Relaxed structures: Pnma SrY2O4(001) on Pbam Ca2SnO4(101)

2 cells of SrY2O4(001) on 1 of Ca2SnO4(101), with [010] along [10-1]; the film is strained by −2.9% and −3.5% in the plane and +2.0% along its normal. The learned potential PET-MAD placed the film on the substrate, for up to three pairs of terminations. DFT then relaxed up to 6 Å on each side of the interface, with the rest of the substrate held and the rest of the film rigid, and the same atoms of each slab alone.

The interface (26 Ca, 116 O, 13 Sn, 16 Sr and 32 Y atoms), relaxed in r2SCAN+rVV10:
203
Lattice="6.612 0 0 0 9.6804 0 0 0 56" pbc="T T F"
O 5.605 3.101 7.022
O 1.818 4.417 7.021
Ca 2.651 6.386 7.244
Ca 3.397 2.906 7.474
Sn 6.514 4.737 7.575
O 0.427 6.706 7.682
O 4.245 0.355 8.185
O 4.538 5.499 8.174
O 1.658 1.763 8.464
Ca 5.302 7.932 8.584
Ca 6 1.692 8.822
Sn 2.438 0.045 9.036
O 2.933 7.764 9.089
O 0.106 4.415 9.612
O 0.433 9.137 9.611
O 4.084 3.009 9.779
Ca 1.092 6.633 10.046
Sn 4.742 4.872 10.213
Ca 1.826 3.113 10.407
O 5.438 6.75 10.618
O 2.655 0.42 11.037
O 2.827 5.352 11.009
O 0.004 1.847 11.215
Ca 3.619 7.895 11.469
Sn 0.641 9.668 11.667
Ca 4.364 1.798 11.806
O 1.336 7.797 12.049
O 5.097 4.365 12.283
O 5.326 9.205 12.414
O 2.471 2.97 12.67
Ca 6.111 6.599 12.86
Sn 3.155 4.84 13.059
Ca 0.199 3.082 13.258
O 3.838 6.711 13.447
O 0.983 0.475 13.704
O 1.212 5.316 13.834
O 4.97 1.871 14.091
Ca 1.997 7.922 14.28
Sn 5.653 0 14.479
Ca 2.697 1.759 14.678
O 6.336 7.81 14.868
O 3.482 4.365 15.124
O 3.711 9.205 15.255
O 0.856 2.97 15.511
Ca 4.495 6.599 15.701
Sn 1.54 4.84 15.9
Ca 5.196 3.082 16.099
O 2.223 6.711 16.288
O 5.98 0.475 16.545
O 6.209 5.316 16.675
O 3.355 1.871 16.932
Ca 0.382 7.922 17.121
Sn 4.038 0 17.32
Ca 1.082 1.759 17.519
O 4.721 7.81 17.709
O 1.867 4.365 17.965
O 2.096 9.205 18.096
O 5.853 2.97 18.352
Ca 2.88 6.599 18.542
Sn 6.536 4.84 18.741
Ca 3.58 3.082 18.939
O 0.608 6.711 19.129
O 4.365 0.475 19.386
O 4.613 5.337 19.497
O 1.709 1.852 19.753
Ca 5.35 7.919 19.976
Sn 2.429 0.011 20.161
Ca 6.033 1.778 20.389
O 3.087 7.832 20.585
O 0.277 4.371 20.794
O 0.474 9.17 20.949
O 4.233 2.993 21.158
Ca 1.258 6.575 21.327
Sn 4.942 4.848 21.556
Ca 2.006 3.038 21.726
O 5.657 6.723 21.96
O 2.696 0.521 22.206
O 3.037 5.474 22.239
O 0.061 1.89 22.668
Sn 0.699 0.035 22.937
Ca 3.699 7.952 22.903
Ca 4.379 1.71 23.473
O 5.184 4.349 23.57
O 5.506 9.124 23.777
O 2.616 3.073 23.873
O 1.579 8.236 23.91
Sn 3.255 4.926 24.25
Ca 6.3 6.754 24.152
Ca 0.441 3.349 24.469
O 1.362 5.483 24.694
O 4.189 6.624 24.928
O 1.103 1.485 25.844
O 4.569 1.483 25.796
O 3.087 4.322 26.353
Sr 4.59 8.824 26.36
O 6.236 4.233 26.509
Sr 1.342 8.846 26.463
Y 2.87 2.222 26.922
Y 1.328 5.489 27.045
Y 4.645 5.619 27.073
O 6.329 7.12 27.073
Y 6.134 2.177 27.19
O 2.909 7.123 27.421
O 2.912 0.247 28.155
O 6.205 0.106 28.255
O 1.28 2.814 28.581
O 4.506 2.782 28.635
O 1.242 5.721 29.285
O 4.629 5.751 29.272
Y 6.252 7.291 29.636
Y 1.271 0.842 29.718
Y 4.541 0.819 29.737
Y 2.928 7.227 29.673
Sr 2.918 3.972 30.19
Sr 6.223 4.013 30.21
O 1.281 8.484 30.549
O 4.579 8.465 30.56
O 2.904 1.455 31.023
O 6.22 1.476 30.991
O 2.92 6.342 31.774
O 6.226 6.342 31.774
O 1.267 3.65 32.24
O 4.573 3.65 32.24
Sr 2.921 8.831 32.558
Sr 6.227 8.831 32.558
Y 2.92 2.379 33.085
Y 6.226 2.379 33.085
Y 1.267 5.693 33.065
Y 4.573 5.693 33.065
O 1.267 0.85 33.47
O 4.573 0.85 33.47
O 1.267 7.695 34.226
O 4.573 7.695 34.226
O 2.921 5.117 34.592
O 6.227 5.117 34.592
O 2.921 2.279 35.349
O 6.227 2.279 35.349
Y 1.267 0.75 35.733
Y 4.573 0.75 35.733
Y 2.921 7.117 35.753
Y 6.227 7.117 35.753
Sr 1.268 3.981 36.26
Sr 4.574 3.981 36.26
O 2.92 9.16 36.58
O 6.226 9.16 36.58
O 1.267 6.467 37.044
O 4.573 6.467 37.044
O 1.267 1.628 37.839
O 4.573 1.628 37.839
O 2.919 4.32 38.301
O 6.225 4.32 38.301
Sr 1.267 8.819 38.623
Sr 4.573 8.819 38.623
Y 2.92 2.277 39.13
Y 6.226 2.277 39.13
Y 1.267 5.591 39.151
Y 4.573 5.591 39.151
O 2.92 7.119 39.534
O 6.226 7.119 39.534
O 2.92 0.275 40.292
O 6.226 0.275 40.292
O 1.266 2.853 40.657
O 4.572 2.853 40.657
O 1.266 5.691 41.414
O 4.572 5.691 41.414
Y 1.266 0.853 41.817
Y 4.572 0.853 41.817
Y 2.92 7.22 41.799
Y 6.226 7.22 41.799
Sr 2.92 3.99 42.325
Sr 6.226 3.99 42.325
O 1.267 8.49 42.645
O 4.573 8.49 42.645
O 2.92 1.503 43.109
O 6.226 1.503 43.109
O 2.92 6.342 43.904
O 6.226 6.342 43.904
O 1.267 3.641 44.33
O 4.573 3.641 44.33
Sr 2.919 8.784 44.688
Sr 6.225 8.784 44.688
Y 2.92 2.391 45.206
Y 6.226 2.391 45.206
Y 1.267 5.695 45.206
Y 4.573 5.695 45.206
O 1.266 0.84 45.518
O 4.572 0.84 45.518
O 1.267 7.686 46.395
O 4.573 7.686 46.395
O 2.921 4.902 46.609
O 6.227 4.902 46.609
O 2.92 2.099 47.599
O 6.226 2.099 47.599
Y 1.268 0.409 47.678
Y 4.574 0.409 47.678
Y 2.923 6.975 48.073
Y 6.229 6.975 48.073
Sr 1.267 3.846 48.185
Sr 4.573 3.846 48.185
O 2.921 9.079 48.567
O 6.227 9.079 48.567
O 1.27 5.992 48.99
O 4.576 5.992 48.99

The strained slab of Pnma SrY2O4(001) alone (64 O, 16 Sr and 32 Y atoms), relaxed in r2SCAN+rVV10:
112
Lattice="6.612 0 0 0 9.6804 0 0 0 38.4" pbc="T T F"
O 1.271 1.167 7.661
O 4.576 1.167 7.661
O 2.923 4.239 8.077
O 6.229 4.239 8.078
Sr 1.27 8.709 8.458
Sr 4.576 8.709 8.458
Y 2.924 2.141 8.588
Y 6.23 2.14 8.588
Y 1.27 5.258 8.948
Y 4.576 5.258 8.947
O 2.923 6.949 9.033
O 6.229 6.949 9.033
O 2.923 0.079 10.025
O 6.229 0.081 10.024
O 1.27 2.841 10.252
O 4.576 2.841 10.253
O 1.27 5.681 11.108
O 4.576 5.681 11.108
Y 1.27 0.86 11.441
Y 4.576 0.86 11.441
Y 2.923 7.234 11.426
Y 6.229 7.232 11.427
Sr 2.923 3.952 11.963
Sr 6.229 3.951 11.962
O 1.27 8.482 12.292
O 4.576 8.482 12.292
O 2.923 1.489 12.742
O 6.23 1.489 12.742
O 2.923 6.349 13.528
O 6.229 6.349 13.528
O 1.271 3.656 13.994
O 4.577 3.656 13.994
Sr 2.924 8.837 14.312
Sr 6.23 8.837 14.312
Y 2.923 2.385 14.839
Y 6.229 2.385 14.839
Y 1.27 5.699 14.819
Y 4.576 5.699 14.819
O 1.27 0.856 15.224
O 4.576 0.856 15.224
O 1.27 7.701 15.98
O 4.576 7.701 15.98
O 2.925 5.123 16.346
O 6.231 5.123 16.346
O 2.924 2.285 17.102
O 6.23 2.285 17.102
Y 1.27 0.757 17.487
Y 4.576 0.757 17.487
Y 2.924 7.123 17.507
Y 6.23 7.123 17.507
Sr 1.271 3.987 18.014
Sr 4.577 3.987 18.014
O 2.923 9.166 18.334
O 6.229 9.166 18.334
O 1.27 6.473 18.798
O 4.576 6.473 18.798
O 1.27 1.634 19.593
O 4.576 1.634 19.593
O 2.922 4.326 20.055
O 6.229 4.326 20.055
Sr 1.27 8.826 20.377
Sr 4.576 8.826 20.377
Y 2.924 2.284 20.884
Y 6.23 2.284 20.884
Y 1.27 5.597 20.904
Y 4.576 5.597 20.904
O 2.923 7.125 21.288
O 6.229 7.125 21.288
O 2.923 0.281 22.046
O 6.229 0.281 22.046
O 1.269 2.86 22.411
O 4.575 2.86 22.411
O 1.269 5.697 23.168
O 4.575 5.697 23.168
Y 1.27 0.859 23.571
Y 4.575 0.859 23.571
Y 2.923 7.226 23.552
Y 6.229 7.226 23.552
Sr 2.923 3.996 24.079
Sr 6.229 3.996 24.079
O 1.27 8.497 24.399
O 4.576 8.497 24.399
O 2.923 1.51 24.863
O 6.229 1.51 24.863
O 2.923 6.349 25.658
O 6.229 6.349 25.658
O 1.27 3.648 26.084
O 4.576 3.648 26.084
Sr 2.922 8.79 26.441
Sr 6.228 8.79 26.441
Y 2.923 2.397 26.96
Y 6.229 2.397 26.96
Y 1.27 5.701 26.96
Y 4.576 5.701 26.96
O 1.27 0.846 27.272
O 4.576 0.846 27.272
O 1.27 7.692 28.149
O 4.576 7.692 28.149
O 2.924 4.908 28.363
O 6.23 4.908 28.363
Y 1.271 0.416 29.432
Y 4.577 0.416 29.432
O 2.923 2.106 29.353
O 6.229 2.106 29.353
Y 2.926 6.981 29.827
Y 6.233 6.981 29.827
Sr 1.27 3.853 29.939
Sr 4.576 3.853 29.939
O 2.924 9.086 30.321
O 6.23 9.086 30.321
O 1.274 5.998 30.744
O 4.58 5.998 30.744
